Relaxed structures from a DFT study of an O vacancy near the interface of amorphous HfO2 on amorphous SiO2 (model 2)

They can include metastable forms and reference structures, such as a clean host or a free molecule. Learned potentials proposed many of the starting structures, and made any amorphous part.

A reaction's end (HHf40O149Si35, charge +1), relaxed in r2SCAN:
225
Lattice="11 0 0 0 11 0 0 0 24.807" pbc="T T T"
O 3.127 1.67 0.013
Hf 7.717 1.769 0.298
O 4.961 9.395 0.441
O 7.246 8.051 0.481
O 2.427 9.89 0.45
Hf 1.409 0.73 0.671
O 0.748 7.661 0.698
O 8.715 3.336 1.039
Hf 6.659 4.515 1.087
O 5.34 6.169 1.158
Hf 8.632 9.281 1.265
O 4.56 3.836 1.432
Hf 10.534 4.197 1.46
Hf 4.525 1.857 1.618
O 0.288 2.211 1.641
Hf 3.383 5.541 1.613
O 8.241 0.223 1.708
Hf 5.408 8.046 1.828
O 6.534 2.244 2.013
O 3.377 7.751 1.951
O 1.56 4.488 2.146
Hf 1.555 8.694 2.141
O 0.658 10.658 2.236
O 9.899 8.526 2.491
O 2.748 1.255 2.59
O 7.389 5.244 2.699
O 6.826 9.231 2.849
O 5.11 0.303 2.897
O 10.253 5.486 2.982
Hf 7.071 0.382 3.341
Hf 0.668 1.384 3.531
O 1.154 7.253 3.595
O 3.266 5.664 3.655
O 5.412 7.206 3.921
Hf 1.262 5.17 3.999
Hf 10.104 7.307 4.009
O 2.293 9.637 4.154
Hf 3.616 0.19 4.296
O 0.017 3.193 4.389
Hf 7.194 5.526 4.581
O 7.559 1.791 4.699
O 10.2 0.758 4.782
O 8.243 7.304 4.818
O 7.882 10.156 4.921
O 5.51 4.43 5.031
Hf 6.464 8.616 5.007
O 1.987 1.311 5.051
O 4.466 1.896 5.066
O 10.708 8.881 5.264
O 4.959 9.995 5.263
Hf 4.25 6.017 5.39
O 8.133 4.078 5.458
O 10.958 5.967 5.481
O 2.433 4.533 5.628
Hf 9.451 2.584 5.667
Hf 1.65 8.951 5.935
Hf 6.181 2.668 5.963
Hf 9.466 10.36 6.127
Hf 2.912 2.735 6.202
O 6.259 6.678 6.154
O 3.037 7.477 6.204
O 2.804 10.38 6.874
O 6.041 0.907 7.06
O 8.91 1.081 7.114
O 6.348 8.944 7.05
O 4.527 3.132 7.276
O 10.04 3.782 7.278
Hf 0.064 5.573 7.362
O 8.923 8.912 7.538
O 0.311 10.107 7.468
Hf 4.861 10.251 7.522
O 4.384 5.688 7.646
O 0.981 7.52 7.746
O 1.819 2.175 7.772
O 7.146 3.272 7.781
Hf 7.465 7.366 7.757
O 9.385 6.427 8.074
O 1.817 4.998 8.211
Hf 2.969 6.846 8.322
Hf 1.703 0.153 8.651
Hf 7.281 1.246 8.732
Hf 5.352 4.167 8.794
O 7.023 5.542 8.824
O 3.94 8.606 8.786
Hf 10.486 8.567 8.753
Hf 8.735 4.284 8.926
O 3.606 0.541 9.058
O 6.039 10.611 9.154
Hf 1.485 3.365 9.408
O 7.128 8.084 9.524
O 10.764 4.582 9.601
O 5.828 2.363 9.719
O 8.819 2.429 9.672
O 0.527 1.527 9.75
O 3.428 3.529 9.997
O 1.687 9.542 10.016
O 10.24 10.011 10.179
O 8.04 0.128 10.371
O 2.896 6.692 10.388
O 10.713 7.414 10.428
O 5.191 5.324 10.496
Hf 9.841 0.973 10.833
Hf 4.41 1.325 10.796
O 8.646 5.401 10.811
Hf 3.48 8.671 10.835
Hf 6.544 9.616 10.82
Hf 6.812 6.492 10.948
O 4.554 10.326 11.245
H 1.49 4.483 11.259
O 5.314 7.959 11.287
Hf 10.53 5.461 11.422
Hf 3.521 4.963 11.581
Hf 0.243 8.998 11.74
O 2.681 1.707 11.776
O 7.925 8.085 11.817
O 10.013 3.37 11.938
O 5.963 1.239 12.112
O 0.393 0.371 12.208
O 2.152 8.97 12.619
O 8.652 1.34 12.694
O 0.305 7.055 12.747
O 4.776 3.942 12.761
O 6.529 5.91 12.822
Si 1.645 1.173 12.902
O 7.23 10.137 12.895
O 7.476 3.539 13.015
O 9.801 9.391 13.045
Si 7.116 0.773 13.064
Si 8.95 2.946 13.07
O 2.7 5.923 13.162
Si 8.301 8.865 13.165
Si 6.171 4.466 13.406
O 0.32 4.889 13.678
O 1.156 2.407 13.833
Si 1.275 6.245 13.803
O 2.438 0.192 13.924
Si 2.357 9.609 14.139
O 9.673 3.062 14.515
O 7.936 8.119 14.524
O 6.901 1.105 14.608
Si 0.239 3.499 14.558
O 3.714 8.968 14.692
O 6.121 4.44 15.022
O 1.121 9.308 15.159
O 1.324 6.79 15.328
O 8.362 5.752 15.665
O 5.934 9.905 15.715
Si 8.504 7.372 15.844
Si 6.079 0.496 15.854
O 4.589 1.133 15.961
O 0.733 3.899 16.028
O 10.024 7.837 15.989
Si 4.641 8.971 16.006
Si 0.608 8.06 16.083
Si 7.175 4.756 16.201
O 5.153 7.482 16.301
O 7.725 3.381 16.84
O 2.631 2.48 17.017
O 7.623 7.787 17.142
O 6.901 0.898 17.182
Si 4.075 1.865 17.325
O 3.814 9.511 17.279
Si 1.358 3.373 17.422
O 6.401 5.491 17.414
Si 6.189 7.075 17.485
O 0.92 8.262 17.659
Si 6.831 2.412 17.778
O 5.265 2.884 17.755
O 0.153 2.595 18.197
O 1.904 4.521 18.442
O 3.928 0.812 18.541
Si 3.605 10.25 18.706
O 5.585 7.478 18.891
Si 0.828 9.068 19.087
O 2.089 10.053 19.159
O 10.544 10.053 19.226
O 7.401 2.361 19.259
O 9.582 4.321 19.53
Si 10.576 3.026 19.657
O 4.561 9.662 19.857
Si 2.053 4.405 20.068
O 8.157 10.911 20.13
Si 5.218 8.252 20.244
Si 8.142 1.498 20.39
O 9.727 1.877 20.386
O 0.818 8.099 20.383
Si 9.472 10.007 20.441
O 3.502 3.85 20.516
O 7.836 6.215 20.504
O 9.047 8.466 20.484
O 0.876 3.39 20.562
Si 9.055 5.184 20.803
O 1.848 5.824 20.762
O 4.263 7.317 21.14
O 6.55 8.522 21.093
Si 7.902 7.666 21.245
O 10.29 6.071 21.286
Si 0.712 6.805 21.347
O 5.946 4.114 21.599
O 7.37 1.893 21.752
Si 4.366 3.948 21.879
O 10.052 10.401 21.898
O 8.55 4.204 21.991
Si 7.193 3.401 22.345
O 4.208 2.478 22.611
O 3.919 5.279 22.715
Si 4.307 6.88 22.701
O 8.238 7.532 22.828
O 0.941 7.085 22.915
O 3.885 10.744 23.203
O 5.789 6.958 23.317
Si 9.994 10.832 23.449
O 3.483 8.072 23.477
Si 4.237 1.262 23.657
O 8.841 0.92 23.778
O 0.407 0.5 23.854
O 6.888 3.261 23.936
Si 7.244 7.018 23.995
Si 3.69 9.478 24.269
Si 0.975 6.474 24.428
O 9.655 9.603 24.465
O 7.675 5.628 24.622
O 5.534 1.209 24.675
O 10.886 5.282 24.696
O 2.43 5.842 24.754

A reaction's end (HHf40O149Si35, charge +1), relaxed in r2SCAN:
225
Lattice="11 0 0 0 11 0 0 0 24.807" pbc="T T T"
O 3.132 1.669 0.016
Hf 7.726 1.77 0.3
O 4.969 9.393 0.436
O 7.254 8.046 0.483
O 2.437 9.896 0.455
Hf 1.409 0.735 0.666
O 0.756 7.675 0.693
O 8.722 3.338 1.038
Hf 6.662 4.514 1.089
O 5.345 6.169 1.16
Hf 8.636 9.28 1.276
O 4.564 3.836 1.425
Hf 10.538 4.204 1.468
Hf 4.529 1.857 1.622
O 0.297 2.213 1.638
Hf 3.384 5.541 1.606
O 8.254 0.229 1.708
Hf 5.417 8.046 1.823
O 3.386 7.747 1.948
O 6.54 2.247 2.015
O 1.562 4.495 2.144
Hf 1.566 8.701 2.136
O 0.669 10.664 2.235
O 9.927 8.538 2.487
O 2.758 1.26 2.599
O 7.395 5.243 2.7
O 6.846 9.234 2.839
O 5.12 0.303 2.896
O 10.257 5.498 2.989
Hf 7.082 0.395 3.34
Hf 0.688 1.385 3.531
O 1.181 7.252 3.584
O 3.28 5.636 3.653
O 5.422 7.224 3.915
Hf 1.266 5.168 4.005
Hf 10.143 7.325 4.012
O 2.316 9.655 4.154
Hf 3.641 0.207 4.313
O 0.029 3.198 4.368
Hf 7.25 5.53 4.585
O 7.572 1.793 4.7
O 10.243 0.759 4.818
O 8.275 7.322 4.79
O 7.927 10.163 4.901
O 5.548 4.452 5.019
Hf 6.512 8.619 4.987
O 2.004 1.333 5.054
O 4.489 1.923 5.054
O 10.745 8.906 5.262
O 5.011 10.008 5.256
Hf 4.293 6.033 5.352
O 8.17 4.075 5.463
O 10.97 5.98 5.484
Hf 9.492 2.585 5.684
O 2.41 4.562 5.66
Hf 1.672 9.007 5.943
Hf 6.212 2.693 5.959
O 6.31 6.7 6.144
Hf 9.481 10.357 6.144
Hf 2.925 2.759 6.198
O 3.074 7.518 6.185
O 2.877 10.443 6.847
O 6.45 8.979 7.025
O 6.054 0.939 7.062
O 8.907 1.067 7.127
O 4.548 3.143 7.264
O 10.129 3.738 7.262
Hf 0.078 5.551 7.364
O 0.372 10.188 7.446
O 4.392 5.692 7.549
Hf 4.936 10.268 7.489
O 9.05 8.878 7.59
O 1.011 7.551 7.705
O 1.886 2.216 7.793
O 7.157 3.299 7.776
Hf 7.52 7.376 7.761
O 9.324 6.283 8.003
Hf 3.014 6.882 8.205
O 1.843 5.079 8.296
Hf 1.77 0.285 8.599
Hf 7.313 1.274 8.737
O 3.973 8.613 8.747
Hf 5.307 4.168 8.798
Hf 10.649 8.691 8.811
Hf 8.713 4.334 8.943
O 6.952 5.564 8.856
O 6.107 10.593 9.118
O 3.647 0.525 9.151
Hf 1.452 3.45 9.511
O 7.157 8.09 9.523
O 10.723 4.597 9.604
O 5.88 2.409 9.745
O 8.85 2.441 9.658
O 0.55 1.556 9.779
O 1.634 9.553 9.912
O 3.476 3.447 10.002
O 10.209 10.032 10.272
O 8.04 0.178 10.408
O 4.976 5.472 10.385
O 2.703 6.839 10.415
O 10.843 7.427 10.425
H 1.729 6.828 10.529
O 8.602 5.393 10.791
Hf 3.495 8.909 10.759
Hf 6.581 9.633 10.803
Hf 9.848 1.03 10.857
Hf 4.427 1.464 10.869
Hf 6.73 6.491 10.902
O 5.246 8.019 11.198
O 4.63 10.428 11.279
Hf 10.549 5.405 11.485
Hf 3.448 4.913 11.601
O 7.85 8.049 11.843
Hf 0.213 9.031 11.81
O 2.677 1.693 11.852
O 9.993 3.344 11.964
O 5.979 1.307 12.172
O 0.385 0.356 12.258
O 2.166 9.038 12.575
O 8.65 1.335 12.741
O 4.744 3.786 12.659
O 6.35 5.85 12.741
O 0.334 7.052 12.768
O 7.211 10.133 12.899
Si 1.632 1.168 12.962
O 7.468 3.559 13.03
Si 7.115 0.765 13.099
Si 8.927 2.941 13.106
O 9.75 9.329 13.093
O 2.716 5.897 13.198
Si 8.238 8.83 13.186
Si 6.091 4.396 13.354
O 0.304 4.877 13.693
Si 1.283 6.219 13.821
O 1.122 2.39 13.895
O 2.412 0.188 13.998
Si 2.343 9.598 14.136
O 9.645 3.077 14.549
O 7.861 8.092 14.544
Si 0.213 3.498 14.595
O 6.915 1.067 14.652
O 3.689 8.934 14.685
O 6.013 4.399 14.972
O 1.075 9.246 15.101
O 1.323 6.748 15.352
O 8.271 5.702 15.614
O 5.902 9.88 15.728
Si 8.454 7.313 15.834
Si 6.062 0.468 15.88
O 4.578 1.123 15.968
O 9.988 7.749 15.951
Si 4.61 8.944 16.004
O 0.704 3.912 16.06
Si 7.08 4.708 16.149
Si 0.568 8.018 16.062
O 5.123 7.457 16.301
O 7.648 3.337 16.783
O 2.615 2.478 17.011
O 6.863 0.86 17.224
O 7.599 7.714 17.154
Si 4.048 1.846 17.332
O 3.768 9.485 17.266
Si 1.347 3.367 17.439
O 6.325 5.438 17.377
Si 6.15 7.025 17.482
O 0.863 8.266 17.633
Si 6.801 2.388 17.785
O 5.235 2.854 17.791
O 0.153 2.576 18.217
O 3.883 0.784 18.535
O 1.898 4.51 18.46
Si 3.573 10.22 18.697
O 5.553 7.421 18.892
Si 0.791 9.052 19.074
O 7.423 2.374 19.247
O 2.062 10.021 19.159
O 10.52 10.051 19.222
O 9.59 4.312 19.538
Si 10.575 3.012 19.675
O 4.545 9.63 19.831
Si 2.047 4.395 20.086
O 8.14 10.911 20.132
Si 5.198 8.222 20.234
Si 8.134 1.498 20.391
O 9.721 1.869 20.406
O 0.786 8.074 20.361
Si 9.453 10.003 20.442
O 3.499 3.847 20.528
O 7.833 6.201 20.5
O 9.029 8.462 20.476
O 0.875 3.375 20.581
Si 9.051 5.173 20.808
O 1.838 5.814 20.778
O 4.243 7.304 21.147
O 6.533 8.501 21.073
Si 7.889 7.654 21.236
O 10.278 6.061 21.304
Si 0.698 6.797 21.35
O 5.944 4.122 21.606
O 7.347 1.892 21.744
Si 4.365 3.948 21.89
O 10.041 10.39 21.897
O 8.546 4.19 21.993
Si 7.185 3.397 22.349
O 4.215 2.475 22.616
O 3.917 5.274 22.73
Si 4.298 6.877 22.711
O 8.226 7.531 22.82
O 0.934 7.094 22.914
O 3.889 10.744 23.202
O 5.782 6.965 23.321
Si 9.989 10.829 23.447
O 3.477 8.073 23.482
Si 4.243 1.259 23.663
O 8.845 0.929 23.768
O 0.408 0.488 23.851
O 6.885 3.255 23.939
Si 7.241 7.017 23.995
Si 3.695 9.479 24.27
Si 0.973 6.483 24.428
O 9.642 9.606 24.465
O 7.67 5.624 24.613
O 5.539 1.204 24.681
O 10.881 5.294 24.704
O 2.426 5.846 24.751

A reaction's end (HHf40O149Si35, charge +1), relaxed in HSE06:
225
Lattice="11 0 0 0 11 0 0 0 24.807" pbc="T T T"
O 3.137 1.666 0.009
Hf 7.729 1.771 0.282
O 4.958 9.394 0.442
O 2.431 9.891 0.441
O 7.242 8.056 0.476
Hf 1.42 0.731 0.67
O 0.761 7.658 0.694
O 8.732 3.329 1.027
Hf 6.665 4.507 1.094
O 5.347 6.162 1.177
Hf 8.643 9.282 1.233
O 4.564 3.834 1.436
Hf 10.546 4.196 1.457
Hf 4.537 1.857 1.607
O 0.301 2.208 1.646
Hf 3.389 5.538 1.618
O 8.233 0.212 1.692
Hf 5.411 8.044 1.826
O 6.544 2.251 1.983
O 3.385 7.751 1.953
O 1.566 4.49 2.148
Hf 1.567 8.693 2.134
O 0.671 10.656 2.231
O 9.88 8.523 2.48
O 2.76 1.248 2.583
O 7.395 5.218 2.711
O 5.124 0.329 2.907
O 6.808 9.233 2.855
O 10.266 5.484 2.981
Hf 7.082 0.372 3.338
Hf 0.671 1.381 3.531
O 1.147 7.261 3.585
O 3.259 5.67 3.658
O 5.42 7.196 3.926
Hf 1.26 5.174 3.996
Hf 10.104 7.312 3.999
O 2.299 9.642 4.158
Hf 3.623 0.195 4.294
O 0.012 3.183 4.384
Hf 7.187 5.522 4.585
O 7.552 1.784 4.694
O 10.2 0.759 4.781
O 8.24 7.293 4.805
O 7.886 10.148 4.913
O 1.995 1.314 5.044
O 5.503 4.431 5.037
Hf 6.465 8.613 5.005
O 4.463 1.893 5.079
O 10.71 8.884 5.26
O 4.958 9.993 5.266
Hf 4.247 6.013 5.393
O 8.104 4.06 5.471
O 10.96 5.974 5.473
O 2.432 4.527 5.619
Hf 9.444 2.58 5.662
Hf 1.651 8.953 5.934
Hf 6.18 2.667 5.968
Hf 9.466 10.358 6.124
Hf 2.914 2.735 6.204
O 6.261 6.68 6.155
O 3.026 7.471 6.209
O 2.803 10.374 6.885
O 6.351 8.944 7.05
O 6.042 0.909 7.07
O 8.909 1.081 7.101
O 4.528 3.137 7.274
O 10.034 3.786 7.27
Hf 0.054 5.574 7.352
O 8.931 8.903 7.534
O 0.311 10.106 7.466
Hf 4.864 10.25 7.527
O 4.374 5.688 7.647
O 0.971 7.517 7.747
O 1.824 2.171 7.775
O 7.135 3.271 7.796
Hf 7.463 7.367 7.762
O 9.37 6.409 8.063
O 1.804 5.001 8.203
Hf 2.96 6.844 8.321
Hf 1.702 0.154 8.651
Hf 7.271 1.254 8.741
Hf 5.344 4.167 8.798
O 7.012 5.543 8.825
O 3.934 8.601 8.785
Hf 10.49 8.575 8.755
Hf 8.729 4.288 8.922
O 3.599 0.529 9.071
O 6.037 10.613 9.161
Hf 1.477 3.37 9.403
O 7.146 8.084 9.532
O 10.757 4.583 9.596
O 5.812 2.362 9.723
O 8.819 2.427 9.666
O 0.53 1.532 9.753
O 3.411 3.54 10.007
O 1.682 9.53 10.014
O 10.248 10.021 10.177
O 8.042 0.13 10.368
O 2.897 6.695 10.386
O 10.703 7.424 10.427
O 5.189 5.317 10.501
Hf 9.839 0.974 10.829
Hf 4.411 1.307 10.803
O 8.642 5.407 10.795
Hf 3.482 8.672 10.827
Hf 6.551 9.614 10.824
Hf 6.808 6.492 10.948
H 1.476 4.484 11.259
O 5.316 7.957 11.272
O 4.564 10.316 11.253
Hf 10.52 5.465 11.416
Hf 3.521 4.969 11.584
Hf 0.245 8.998 11.736
O 2.692 1.681 11.788
O 7.909 8.084 11.834
O 9.988 3.4 11.949
O 5.973 1.23 12.105
O 0.389 0.374 12.204
O 2.148 8.975 12.625
O 8.653 1.351 12.694
O 0.305 7.046 12.737
O 4.77 3.953 12.772
O 6.536 5.901 12.817
Si 1.641 1.166 12.904
O 7.243 10.143 12.894
O 9.801 9.383 13.036
Si 7.122 0.777 13.063
Si 8.943 2.954 13.083
O 7.463 3.529 13.051
O 2.693 5.926 13.162
Si 8.303 8.867 13.171
Si 6.163 4.47 13.417
O 0.322 4.888 13.681
O 1.153 2.412 13.814
Si 1.269 6.242 13.8
O 2.41 0.189 13.942
Si 2.341 9.607 14.148
O 9.681 3.059 14.518
O 7.951 8.134 14.537
O 6.891 1.097 14.604
Si 0.244 3.497 14.553
O 3.696 8.976 14.709
O 6.104 4.466 15.03
O 1.104 9.299 15.161
O 1.307 6.789 15.322
O 8.345 5.765 15.678
O 5.918 9.91 15.722
Si 6.075 0.497 15.854
Si 8.496 7.381 15.86
O 4.59 1.138 15.973
O 0.749 3.887 16.02
O 10.017 7.83 16.024
Si 4.628 8.98 16.017
Si 0.6 8.054 16.09
Si 7.157 4.771 16.208
O 5.138 7.492 16.311
O 7.708 3.395 16.837
O 2.637 2.478 17.031
O 7.606 7.796 17.147
O 6.907 0.905 17.171
Si 4.077 1.862 17.339
O 3.813 9.517 17.295
Si 1.365 3.373 17.42
O 6.385 5.502 17.421
Si 6.175 7.084 17.489
O 0.932 8.258 17.659
Si 6.832 2.413 17.774
O 5.267 2.875 17.77
O 0.154 2.605 18.191
O 1.907 4.521 18.437
O 3.923 0.81 18.552
Si 3.602 10.251 18.721
O 5.577 7.487 18.895
Si 0.832 9.058 19.088
O 7.419 2.357 19.246
O 2.089 10.045 19.172
O 10.547 10.039 19.22
O 9.595 4.331 19.533
Si 10.583 3.033 19.651
O 4.559 9.665 19.868
Si 2.056 4.403 20.061
O 8.174 10.916 20.131
Si 5.219 8.256 20.249
Si 8.155 1.501 20.381
O 9.736 1.884 20.376
O 0.819 8.089 20.38
Si 9.487 10.012 20.443
O 3.502 3.849 20.513
O 7.85 6.225 20.5
O 9.052 8.478 20.509
O 0.884 3.386 20.553
Si 9.062 5.191 20.801
O 1.846 5.819 20.754
O 4.269 7.318 21.143
O 6.553 8.521 21.092
Si 7.904 7.669 21.25
O 10.293 6.073 21.295
Si 0.717 6.799 21.348
O 5.943 4.106 21.598
O 7.38 1.899 21.738
Si 4.363 3.946 21.875
O 10.082 10.419 21.887
O 8.545 4.21 21.979
Si 7.196 3.401 22.335
O 4.202 2.478 22.606
O 3.921 5.279 22.706
Si 4.308 6.878 22.7
O 8.225 7.524 22.832
O 0.956 7.073 22.913
O 3.89 10.744 23.2
O 5.783 6.948 23.327
Si 10.009 10.838 23.438
O 3.491 8.076 23.471
Si 4.24 1.261 23.649
O 8.842 0.906 23.765
O 0.41 0.516 23.857
O 6.903 3.261 23.926
Si 7.237 7.011 24
Si 3.695 9.479 24.264
Si 0.991 6.471 24.428
O 9.676 9.602 24.445
O 7.674 5.632 24.635
O 5.537 1.215 24.661
O 10.905 5.28 24.697
O 2.444 5.843 24.757

A reaction's end (HHf40O149Si35, charge +1), relaxed in HSE06:
225
Lattice="11 0 0 0 11 0 0 0 24.807" pbc="T T T"
O 3.141 1.666 0.014
Hf 7.74 1.771 0.286
O 4.967 9.393 0.436
O 2.442 9.896 0.446
O 7.25 8.051 0.476
Hf 1.42 0.734 0.664
O 0.769 7.672 0.686
O 8.739 3.333 1.029
Hf 6.67 4.508 1.094
O 5.353 6.163 1.176
Hf 8.645 9.279 1.25
O 4.572 3.833 1.429
Hf 10.553 4.2 1.465
Hf 4.542 1.856 1.613
O 0.311 2.209 1.642
Hf 3.393 5.537 1.611
O 8.25 0.219 1.693
Hf 5.42 8.044 1.82
O 3.395 7.746 1.948
O 6.552 2.249 1.989
O 1.571 4.494 2.146
Hf 1.579 8.698 2.127
O 0.684 10.662 2.231
O 9.914 8.533 2.476
O 2.772 1.253 2.595
O 7.402 5.217 2.711
O 6.836 9.234 2.839
O 5.134 0.324 2.907
O 10.274 5.494 2.987
Hf 7.095 0.387 3.337
Hf 0.694 1.38 3.531
O 1.178 7.257 3.573
O 3.278 5.644 3.654
O 5.433 7.214 3.917
Hf 1.267 5.172 4.001
Hf 10.147 7.329 4.002
O 2.322 9.661 4.16
Hf 3.65 0.211 4.312
O 0.026 3.186 4.361
Hf 7.247 5.521 4.59
O 7.567 1.783 4.697
O 10.248 0.757 4.821
O 8.275 7.309 4.777
O 7.936 10.152 4.89
O 2.014 1.337 5.048
O 5.544 4.452 5.024
Hf 6.521 8.612 4.981
O 4.489 1.921 5.066
O 10.751 8.907 5.259
O 5.015 10.001 5.257
Hf 4.293 6.032 5.355
O 8.143 4.053 5.478
O 10.975 5.984 5.475
O 2.413 4.556 5.649
Hf 9.489 2.577 5.68
Hf 1.675 9.012 5.943
Hf 6.213 2.691 5.965
O 6.316 6.7 6.144
Hf 9.483 10.352 6.143
Hf 2.931 2.759 6.197
O 3.065 7.513 6.187
O 2.883 10.447 6.854
O 6.463 8.976 7.019
O 6.052 0.94 7.072
O 8.905 1.063 7.115
O 4.552 3.15 7.262
O 10.13 3.734 7.252
Hf 0.067 5.548 7.355
O 0.377 10.19 7.441
Hf 4.946 10.257 7.484
O 4.384 5.694 7.553
O 9.068 8.866 7.59
O 1.002 7.547 7.705
O 1.9 2.214 7.799
O 7.144 3.296 7.795
Hf 7.525 7.375 7.767
O 9.302 6.253 7.98
Hf 3.002 6.88 8.202
O 1.831 5.08 8.286
Hf 1.77 0.291 8.597
Hf 7.301 1.278 8.746
O 3.965 8.615 8.731
Hf 5.301 4.165 8.805
Hf 10.666 8.706 8.819
Hf 8.705 4.336 8.943
O 6.942 5.563 8.865
O 6.108 10.584 9.116
O 3.627 0.497 9.198
Hf 1.447 3.456 9.508
O 7.184 8.086 9.532
O 10.716 4.599 9.594
O 8.847 2.436 9.652
O 0.552 1.561 9.779
O 5.861 2.401 9.751
O 1.62 9.541 9.899
O 3.462 3.449 10.019
O 10.21 10.042 10.279
O 8.036 0.185 10.411
O 4.973 5.462 10.395
O 2.708 6.858 10.411
O 10.838 7.438 10.425
H 1.739 6.84 10.531
Hf 3.5 8.934 10.733
O 8.604 5.403 10.784
Hf 6.592 9.631 10.806
Hf 9.844 1.035 10.857
Hf 4.424 1.457 10.895
Hf 6.723 6.494 10.903
O 5.243 8.024 11.162
O 4.654 10.425 11.3
Hf 10.549 5.407 11.476
Hf 3.443 4.918 11.609
Hf 0.212 9.031 11.813
O 2.68 1.677 11.879
O 7.823 8.051 11.865
O 9.974 3.361 11.968
O 5.981 1.317 12.187
O 0.378 0.357 12.259
O 2.163 9.052 12.573
O 8.649 1.348 12.745
O 4.735 3.793 12.671
O 6.342 5.847 12.738
O 0.334 7.043 12.761
O 7.221 10.143 12.9
Si 1.621 1.161 12.973
O 7.458 3.562 13.048
Si 7.118 0.773 13.105
Si 8.918 2.953 13.113
O 9.745 9.315 13.089
O 2.712 5.902 13.202
Si 8.233 8.834 13.197
Si 6.081 4.402 13.361
O 0.307 4.873 13.691
Si 1.278 6.214 13.819
O 1.105 2.384 13.895
O 2.384 0.184 14.02
Si 2.329 9.595 14.14
O 9.641 3.088 14.551
Si 0.209 3.499 14.595
O 7.865 8.108 14.561
O 6.914 1.061 14.658
O 3.674 8.94 14.696
O 6.001 4.415 14.976
O 1.06 9.23 15.097
O 1.304 6.741 15.349
O 8.252 5.714 15.626
O 5.886 9.887 15.734
Si 6.058 0.471 15.885
Si 8.444 7.32 15.85
O 4.581 1.133 15.978
O 9.978 7.743 15.978
Si 4.597 8.953 16.011
O 0.709 3.906 16.057
Si 0.557 8.01 16.066
Si 7.062 4.719 16.154
O 5.108 7.469 16.307
O 7.629 3.349 16.784
O 2.62 2.482 17.017
O 6.864 0.865 17.222
O 7.582 7.719 17.163
Si 4.048 1.846 17.342
O 3.762 9.493 17.273
Si 1.351 3.369 17.437
O 6.303 5.446 17.377
Si 6.133 7.031 17.484
O 0.867 8.262 17.632
Si 6.8 2.389 17.786
O 5.234 2.847 17.81
O 0.155 2.583 18.212
O 3.869 0.784 18.541
O 1.9 4.51 18.456
Si 3.568 10.221 18.705
O 5.538 7.422 18.894
Si 0.792 9.041 19.074
O 7.436 2.372 19.238
O 2.062 10.007 19.169
O 10.523 10.039 19.218
O 9.603 4.32 19.541
Si 10.583 3.017 19.67
O 4.547 9.634 19.832
Si 2.051 4.392 20.08
O 8.156 10.916 20.133
Si 5.195 8.226 20.235
Si 8.145 1.502 20.384
O 9.728 1.875 20.397
O 0.783 8.062 20.357
Si 9.465 10.008 20.443
O 3.499 3.845 20.526
O 7.846 6.209 20.493
O 9.032 8.473 20.495
O 0.884 3.37 20.573
Si 9.058 5.178 20.805
O 1.835 5.808 20.769
O 4.244 7.312 21.15
O 6.535 8.497 21.066
Si 7.891 7.656 21.236
O 10.281 6.061 21.313
Si 0.702 6.79 21.35
O 5.94 4.113 21.606
O 7.356 1.897 21.733
Si 4.362 3.947 21.886
O 10.065 10.404 21.888
O 8.542 4.195 21.981
Si 7.188 3.397 22.34
O 4.207 2.478 22.614
O 3.919 5.277 22.718
Si 4.298 6.878 22.708
O 8.212 7.524 22.82
O 0.948 7.08 22.911
O 3.895 10.746 23.2
O 5.775 6.959 23.328
Si 10.002 10.834 23.438
O 3.483 8.078 23.476
Si 4.246 1.26 23.656
O 8.849 0.919 23.757
O 0.411 0.498 23.853
O 6.902 3.256 23.931
Si 7.233 7.013 23.996
Si 3.7 9.481 24.265
Si 0.989 6.477 24.427
O 9.656 9.606 24.448
O 7.668 5.629 24.622
O 5.542 1.21 24.668
O 10.902 5.29 24.706
O 2.442 5.846 24.753
